Relaxed structures from a DFT study of O on As's site at the Ga core of the 90° Shockley partial in GaAs (F-43m)

They can include metastable forms and reference structures, such as a clean host or a free molecule. Learned potentials proposed many of the starting structures, and made any amorphous part.

The defect in the dipole's cell (As287Ga288O, charge +1), relaxed in r2SCAN:
576
Lattice="19.6274 -19.6999 0.0151 21.968 19.6999 -0.0305 0 0 16.0337" pbc="T T T"
As 15.685 -13.538 0.016
Ga 18.004 -12.71 0.013
As 10.985 -10.263 0.028
As 17.971 -10.251 0.018
As 24.88 -10.223 0.006
Ga 13.318 -9.422 0.02
Ga 20.289 -9.431 0.012
Ga 27.187 -9.43 0.003
As 13.355 -6.951 0.025
As 20.324 -6.973 0.017
As 27.204 -6.983 0.009
Ga 29.508 -6.193 0.023
Ga 8.65 -6.071 0.016
Ga 15.7 -6.141 0.028
Ga 22.639 -6.146 0.01
As 15.813 -3.684 0.04
As 22.757 -3.687 0.01
As 29.565 -3.737 0.015
As 8.64 -3.59 0.004
Ga 18.169 -2.87 0.023
Ga 25.077 -2.86 0
As 3.448 -0.427 0.009
Ga 20.801 0.42 0.016
Ga 13.719 0.574 0.014
As 35.451 2.822 0.003
As 21.114 2.867 0.006
Ga 16.568 3.705 -0.006
Ga 23.452 3.707 0
Ga 37.763 3.706 -0.014
Ga 9.925 3.811 -0.009
As 30.599 6.099 0.032
As 16.677 6.151 0.003
As 23.574 6.163 0.001
Ga 32.939 6.949 0.002
Ga 18.975 6.97 -0.001
Ga 25.908 6.979 0.004
As 12.14 9.426 -0.009
As 19.014 9.421 0.004
As 25.958 9.444 0
Ga 14.436 10.212 0.03
Ga 21.313 10.253 -0.005
Ga 28.288 10.274 0.013
As 21.285 12.711 -0.01
As 28.29 12.749 -0.006
Ga 16.696 13.465 -0.008
Ga 23.589 13.534 -0.015
Ga 18.861 16.797 -0.022
Ga 11.02 -2.724 0.143
As 18.464 -0.421 0.052
Ga 11.375 -0.289 0.072
Ga 30.582 3.615 0.086
As 14.412 12.65 0.071
Ga 31.878 -3.014 0.217
As 32.436 -0.625 0.723
As 34.732 -0.619 1.738
As 28.785 -0.473 1.95
As 7.12 -0.377 1.869
Ga 4.672 0.433 1.944
Ga 24.301 0.427 1.941
As 10.933 2.646 1.853
Ga 6.503 3.77 1.934
As 16.993 -16.82 2.008
Ga 19.295 -15.984 2.007
As 19.175 -13.533 2.012
As 26.059 -13.493 1.989
Ga 14.474 -12.754 2.022
Ga 21.477 -12.709 2.005
As 14.469 -10.275 2.027
As 21.442 -10.256 2.011
As 28.313 -10.257 2.004
Ga 30.62 -9.501 2.005
Ga 9.815 -9.409 2.034
Ga 16.801 -9.437 2.026
Ga 23.741 -9.423 2.01
As 30.61 -7.075 2.011
As 16.84 -6.968 2.039
As 23.769 -6.973 2.011
As 9.837 -6.921 2.024
Ga 19.175 -6.151 2.024
Ga 26.075 -6.168 2.008
Ga 12.197 -6.122 2.042
As 5.053 -3.675 2.011
As 19.294 -3.692 2.034
As 26.165 -3.713 2.003
Ga 35.113 -3.037 2.008
Ga 7.395 -2.856 2.009
Ga 21.63 -2.859 2.011
Ga 28.47 -2.93 2.016
Ga 14.631 -2.827 2.027
As 14.884 -0.368 2.01
As 21.94 -0.411 1.998
Ga 17.271 0.405 2.03
Ga 39.291 0.429 1.965
As 4.258 2.876 1.973
As 17.646 2.851 2.005
As 24.617 2.871 1.991
Ga 34.156 3.568 2.008
Ga 13.075 3.743 1.958
Ga 19.968 3.683 2.003
Ga 26.995 3.666 1.999
As 20.102 6.141 2.003
As 27.079 6.134 2.002
As 34.102 6.066 1.998
As 13.239 6.181 1.993
Ga 29.429 6.934 2.042
Ga 8.725 7.011 1.969
Ga 15.541 6.952 2.007
Ga 22.416 6.978 2.002
As 15.572 9.397 2.025
As 22.468 9.438 2.001
As 29.461 9.42 2.017
Ga 17.862 10.226 2.008
Ga 24.785 10.264 2
As 17.835 12.678 2.007
As 24.772 12.728 1.991
Ga 20.122 13.517 1.995
Ga 27.094 13.558 1.993
As 20.019 15.973 1.981
Ga 22.302 16.811 1.974
As 21.986 19.27 1.968
Ga 32.896 -6.3 2.118
As 12.262 -3.673 2.059
As 31.706 2.769 2.138
As 32.859 -3.869 2.242
Ga 31.032 0.396 2.451
As 11.257 -0.281 3.745
Ga 9.991 3.731 3.806
As 3.532 -0.421 3.949
As 38.089 -0.434 3.904
Ga 27.635 0.405 3.904
Ga 35.701 0.413 3.875
As 20.46 -16.826 4.003
Ga 22.745 -15.99 3.998
As 15.679 -13.55 4.02
As 22.627 -13.542 4.005
Ga 18 -12.72 4.014
Ga 24.912 -12.708 3.998
As 10.982 -10.278 4.034
As 17.973 -10.262 4.021
As 24.869 -10.265 4.009
Ga 27.165 -9.47 4.005
Ga 13.315 -9.431 4.04
Ga 20.289 -9.438 4.014
As 20.328 -6.982 4.019
As 27.161 -7.039 4.011
Ga 29.471 -6.33 4.014
Ga 8.665 -6.062 4.028
Ga 15.681 -6.112 4.042
Ga 22.638 -6.148 4.012
As 29.462 -3.916 4.003
As 36.246 -3.771 4.03
As 22.754 -3.694 4.009
As 8.686 -3.564 4.018
Ga 3.821 -2.885 4.003
Ga 18.139 -2.852 4.034
Ga 25.069 -2.872 4.001
Ga 11.12 -2.729 4.049
As 18.397 -0.402 4.049
As 25.332 -0.42 3.976
Ga 1.181 0.423 3.963
Ga 13.738 0.447 4.028
Ga 20.782 0.419 4.008
Ga 7.759 0.637 3.953
As 28.138 2.826 4.025
As 14.208 2.886 3.962
As 21.111 2.865 4.001
As 35.421 2.853 3.994
As 7.65 3.03 3.97
Ga 16.528 3.673 4.005
Ga 23.454 3.695 3.995
Ga 37.76 3.694 3.974
As 16.657 6.13 4.014
As 9.859 6.178 3.961
As 23.576 6.156 4
Ga 32.938 6.932 4.012
Ga 12.136 7.008 3.991
Ga 18.962 6.953 4.006
Ga 25.91 6.975 4.002
As 12.129 9.436 4.009
As 19.008 9.408 4.008
As 25.96 9.444 4.001
Ga 14.44 10.187 4.037
Ga 21.307 10.246 4.004
Ga 28.292 10.276 4.012
As 21.283 12.705 3.998
As 28.299 12.758 3.999
Ga 16.694 13.477 4.018
Ga 23.587 13.53 3.992
As 23.485 15.989 3.979
Ga 18.863 16.814 3.976
As 13.344 -6.957 4.053
As 15.767 -3.638 4.06
Ga 30.563 3.605 4.133
As 30.591 6.09 4.075
As 14.427 12.618 4.079
Ga 31.672 -3.041 4.245
As 31.151 -0.638 4.771
As 28.846 -0.62 5.762
As 34.783 -0.483 5.921
Ga 39.274 0.418 5.909
Ga 10.928 0.577 5.921
As 22.012 19.283 5.927
As 16.972 -16.829 6.008
Ga 19.282 -15.998 6.005
As 19.165 -13.544 6.016
As 26.056 -13.499 6.008
Ga 14.514 -12.721 6.032
Ga 21.469 -12.72 6.01
As 14.494 -10.259 6.036
As 21.433 -10.266 6.017
As 28.316 -10.264 6.002
Ga 30.615 -9.482 6.029
Ga 9.816 -9.419 6.039
Ga 16.818 -9.428 6.025
Ga 23.731 -9.432 6.006
As 30.608 -7.052 6.04
As 16.857 -6.967 6.026
As 23.756 -6.985 6.015
As 9.826 -6.93 6.039
Ga 26.06 -6.194 6.012
Ga 19.188 -6.15 6.022
As 5.022 -3.701 6.014
As 19.308 -3.694 6.017
As 26.126 -3.749 6.013
Ga 28.426 -3.023 5.987
Ga 7.35 -2.885 5.989
Ga 21.64 -2.86 6.012
Ga 35.087 -2.947 6.017
As 6.946 -0.415 5.979
As 21.933 -0.411 5.999
Ga 4.582 0.432 5.973
Ga 24.266 0.437 5.989
As 4.26 2.881 5.987
As 17.652 2.859 6.013
As 24.597 2.88 6.005
As 10.953 2.993 5.961
Ga 19.979 3.683 6.005
Ga 26.959 3.692 6
Ga 34.236 3.684 6.038
Ga 6.515 3.764 6.008
Ga 13.258 3.768 6.006
As 20.106 6.142 6.01
As 34.155 6.144 6.015
As 13.259 6.201 6.002
As 27.066 6.152 6.014
Ga 8.724 6.995 5.964
Ga 15.562 6.972 6.024
Ga 22.421 6.971 6.005
As 15.58 9.41 6.042
As 22.467 9.431 6.007
As 29.452 9.435 6.026
Ga 17.875 10.225 6.013
Ga 24.783 10.251 6.006
As 17.85 12.67 6.01
As 24.761 12.715 5.999
Ga 20.129 13.529 6
Ga 27.08 13.534 5.999
As 20.025 15.988 5.984
Ga 22.31 16.823 5.98
Ga 32.905 -6.291 6.093
Ga 12.173 -6.09 6.053
As 12.217 -3.604 6.076
Ga 14.608 -2.777 6.08
Ga 17.216 0.421 6.06
Ga 29.412 6.959 6.051
As 32.873 -3.857 6.173
As 14.775 -0.311 6.161
As 31.907 2.821 6.152
Ga 32.554 0.441 6.457
As 25.483 -0.416 7.931
As 38.248 -0.437 7.949
Ga 27.882 0.419 7.895
Ga 35.944 0.387 7.873
As 20.443 -16.827 8.007
Ga 22.727 -15.989 8.004
As 15.687 -13.545 8.034
As 22.627 -13.534 8.01
Ga 18.005 -12.714 8.025
Ga 24.902 -12.663 7.995
As 10.982 -10.266 8.048
As 17.975 -10.255 8.029
As 24.879 -10.222 8.007
Ga 13.317 -9.431 8.039
Ga 20.291 -9.433 8.023
Ga 27.184 -9.424 7.998
As 13.357 -6.957 8.034
As 20.328 -6.975 8.027
As 27.203 -6.978 8.015
Ga 29.509 -6.193 8.035
Ga 8.602 -6.147 8.045
Ga 15.702 -6.142 8.03
Ga 22.641 -6.144 8.02
As 36.241 -3.791 8.004
As 8.519 -3.684 8.043
As 15.82 -3.682 8.022
As 22.76 -3.685 8.017
As 29.565 -3.736 8.03
Ga 3.833 -2.873 8.026
Ga 10.855 -2.864 8.014
Ga 18.179 -2.866 8.024
Ga 25.079 -2.858 8.011
As 3.522 -0.412 8.009
As 10.201 -0.449 7.962
As 18.476 -0.418 7.996
Ga 1.154 0.419 7.985
Ga 20.81 0.422 7.99
Ga 7.922 0.474 8.042
As 35.452 2.821 8.018
As 7.639 2.926 7.999
As 21.118 2.869 8.01
As 28.173 2.856 7.982
As 14.348 3.002 8.036
Ga 23.453 3.705 8.009
Ga 37.766 3.701 8.002
Ga 9.886 3.813 7.99
Ga 16.633 3.751 8.031
As 30.597 6.098 8.05
As 9.845 6.236 7.984
As 16.706 6.187 8.03
As 23.571 6.159 8.015
Ga 32.938 6.946 8.021
Ga 12.146 7.005 8.008
Ga 19.001 6.991 8.019
Ga 25.903 6.969 8.019
As 12.137 9.43 8.011
As 19.026 9.439 8.022
As 25.945 9.431 8.017
Ga 14.437 10.214 8.047
Ga 28.272 10.247 8.031
Ga 21.323 10.264 8.012
As 21.291 12.721 8.007
As 28.251 12.713 8.017
Ga 16.698 13.467 8.008
Ga 23.595 13.541 8.004
As 23.494 16 7.99
Ga 18.866 16.798 7.992
Ga 30.58 3.614 8.102
As 14.412 12.652 8.088
Ga 31.878 -3.014 8.232
Ga 13.842 0.625 8.339
As 32.437 -0.624 8.741
Ga 11.662 0.63 9.564
As 34.735 -0.616 9.752
Ga 24.31 0.428 9.944
As 16.994 -16.822 10.022
Ga 19.295 -15.985 10.019
As 19.176 -13.534 10.024
As 26.036 -13.466 9.988
Ga 14.475 -12.755 10.039
Ga 21.478 -12.709 10.017
As 14.473 -10.275 10.044
As 21.442 -10.255 10.023
As 28.303 -10.222 10.006
Ga 30.617 -9.487 10.021
Ga 16.806 -9.44 10.036
Ga 23.74 -9.418 10.016
As 30.609 -7.064 10.027
As 16.847 -6.973 10.041
As 23.768 -6.968 10.023
As 9.838 -6.91 10.047
Ga 19.181 -6.154 10.032
Ga 26.074 -6.165 10.019
Ga 12.191 -6.072 10.013
As 5.038 -3.675 10.044
As 19.306 -3.694 10.033
As 26.162 -3.709 10.017
As 12.26 -3.584 9.972
Ga 35.114 -3.035 10.024
Ga 21.64 -2.856 10.02
Ga 28.468 -2.928 10.03
Ga 14.7 -2.824 10.024
As 28.778 -0.471 9.965
As 21.953 -0.407 9.986
Ga 4.632 0.436 10.038
Ga 39.304 0.428 9.968
As 4.228 2.881 9.994
As 17.713 2.867 10.029
As 24.621 2.874 10.004
As 10.967 2.969 9.975
Ga 34.157 3.567 10.024
Ga 20.015 3.699 10.025
Ga 26.997 3.668 10.015
Ga 6.46 3.803 9.959
Ga 13.218 3.845 10.01
As 27.081 6.137 10.019
As 34.103 6.066 10.016
As 20.125 6.154 10.023
As 13.274 6.259 10.03
Ga 15.581 6.996 10.034
Ga 22.432 6.987 10.022
Ga 8.691 7.057 9.965
As 15.588 9.43 10.047
As 22.474 9.445 10.019
As 29.464 9.424 10.036
Ga 17.879 10.246 10.027
Ga 24.789 10.267 10.02
As 17.843 12.693 10.025
As 24.769 12.73 10.013
Ga 20.13 13.527 10.013
Ga 27.087 13.559 10.023
As 20.025 15.981 9.998
Ga 22.307 16.818 9.993
As 22.006 19.278 9.962
Ga 9.82 -9.403 10.056
Ga 32.897 -6.295 10.134
Ga 7.358 -2.809 10.078
As 15.2 -0.409 10.08
As 6.997 -0.345 10.127
Ga 17.491 0.411 10.052
Ga 29.432 6.936 10.06
As 31.704 2.77 10.155
As 32.86 -3.865 10.259
Ga 31.028 0.397 10.467
As 11.76 -0.357 11.865
As 38.098 -0.43 11.913
Ga 27.629 0.406 11.922
Ga 35.708 0.414 11.888
As 20.441 -16.823 12.024
Ga 22.724 -15.982 12.021
As 15.683 -13.548 12.037
As 22.618 -13.534 12.023
Ga 18.004 -12.718 12.03
Ga 24.898 -12.685 12.009
As 17.975 -10.259 12.037
As 24.861 -10.247 12.02
Ga 27.159 -9.458 12.022
Ga 13.312 -9.403 12.042
Ga 20.292 -9.436 12.03
As 20.326 -6.978 12.036
As 27.158 -7.028 12.027
As 13.339 -6.917 12.041
Ga 29.47 -6.324 12.032
Ga 15.694 -6.129 12.048
Ga 22.639 -6.147 12.029
As 29.46 -3.911 12.02
As 36.249 -3.764 12.047
As 22.752 -3.691 12.027
Ga 3.808 -2.876 12.038
Ga 18.175 -2.861 12.042
Ga 25.067 -2.871 12.02
Ga 11.206 -2.765 12.037
As 3.462 -0.418 12.004
As 25.323 -0.417 11.995
Ga 1.141 0.424 11.993
Ga 20.877 0.421 12.034
As 28.137 2.828 12.044
As 14.289 2.871 11.982
As 21.144 2.873 12.026
As 35.423 2.854 12.01
As 7.544 3.066 11.972
Ga 16.581 3.688 12.023
Ga 23.475 3.704 12.017
Ga 37.763 3.696 11.991
Ga 9.823 3.892 11.95
As 16.682 6.143 12.034
As 23.59 6.165 12.021
As 9.834 6.303 11.961
Ga 32.94 6.936 12.03
Ga 12.137 7.049 12.024
Ga 18.981 6.964 12.026
Ga 25.921 6.986 12.021
As 19.016 9.416 12.026
As 12.132 9.47 12.029
As 25.971 9.456 12.02
Ga 21.314 10.251 12.024
Ga 28.304 10.295 12.031
As 21.283 12.708 12.018
As 28.316 12.781 12.021
Ga 16.698 13.486 12.036
Ga 23.586 13.532 12.015
As 23.478 15.988 12.003
Ga 18.865 16.818 11.994
As 10.986 -10.271 12.053
Ga 8.684 -6.013 12.053
As 15.802 -3.667 12.058
As 8.717 -3.499 12.05
As 18.542 -0.419 12.077
Ga 14.09 0.394 12.087
As 30.593 6.094 12.093
Ga 14.446 10.206 12.058
As 14.431 12.633 12.098
Ga 8.018 0.671 12.151
Ga 30.564 3.608 12.151
Ga 31.671 -3.038 12.262
As 31.148 -0.635 12.788
Ga 10.157 0.8 13.318
As 28.842 -0.619 13.78
As 34.787 -0.48 13.937
Ga 39.258 0.419 13.934
As 10.914 3.045 13.924
As 16.967 -16.827 14.03
Ga 19.276 -15.992 14.029
As 19.165 -13.539 14.038
As 26.035 -13.45 14.025
Ga 14.513 -12.709 14.043
Ga 21.47 -12.714 14.032
As 21.432 -10.26 14.038
As 14.49 -10.242 14.043
As 28.309 -10.235 14.028
Ga 16.819 -9.425 14.044
Ga 23.732 -9.432 14.032
As 16.854 -6.966 14.049
As 23.754 -6.984 14.036
Ga 19.186 -6.151 14.043
Ga 26.06 -6.196 14.037
As 5.043 -3.691 14.032
As 19.308 -3.694 14.048
As 26.124 -3.75 14.034
Ga 28.424 -3.023 14.006
Ga 21.642 -2.86 14.038
Ga 35.088 -2.943 14.034
Ga 7.36 -2.806 14.037
As 6.787 -0.389 13.992
Ga 4.5 0.434 14.032
Ga 24.277 0.438 14.027
As 4.234 2.891 14.009
As 17.683 2.861 14.034
As 24.604 2.882 14.032
Ga 19.998 3.69 14.028
Ga 26.964 3.697 14.023
Ga 6.469 3.826 13.995
Ga 13.22 3.751 13.966
As 20.116 6.147 14.03
As 34.158 6.146 14.031
As 13.254 6.192 14.006
As 27.072 6.158 14.034
Ga 8.707 7.033 13.998
Ga 15.553 6.969 14.034
Ga 22.429 6.977 14.025
As 22.472 9.435 14.026
As 29.461 9.448 14.043
Ga 17.873 10.223 14.03
Ga 24.789 10.258 14.024
As 17.847 12.668 14.028
As 24.769 12.719 14.017
Ga 20.125 13.527 14.019
Ga 27.087 13.549 14.02
As 20.017 15.985 14.004
Ga 22.299 16.822 14.001
As 21.983 19.282 13.958
Ga 30.614 -9.468 14.053
Ga 9.823 -9.399 14.056
As 30.608 -7.041 14.059
As 9.849 -6.904 14.051
Ga 32.905 -6.284 14.112
Ga 12.196 -6.058 14.066
As 12.257 -3.577 14.123
Ga 14.663 -2.823 14.079
As 21.95 -0.411 14.056
Ga 17.38 0.412 14.075
Ga 34.239 3.685 14.054
Ga 29.417 6.969 14.07
As 15.579 9.409 14.058
As 32.874 -3.851 14.19
As 15.031 -0.38 14.164
As 31.909 2.822 14.169
Ga 32.556 0.442 14.472
O 9.818 0.27 15.189
Ga 8.041 0.601 15.801
Ga 27.885 0.419 15.918
Ga 35.94 0.388 15.895
As 20.441 -16.821 16.033
Ga 22.728 -15.982 16.024
As 22.627 -13.529 16.036
Ga 24.906 -12.664 16.034
As 36.238 -3.794 16.022
Ga 3.827 -2.881 16.034
As 25.487 -0.418 15.964
As 38.24 -0.438 15.975
Ga 1.106 0.422 16.026
As 28.176 2.856 16.002
As 7.64 3.006 15.96
As 14.262 2.961 16.012
As 9.847 6.237 15.992
Ga 12.142 7 16.017
As 23.487 15.992 16.005
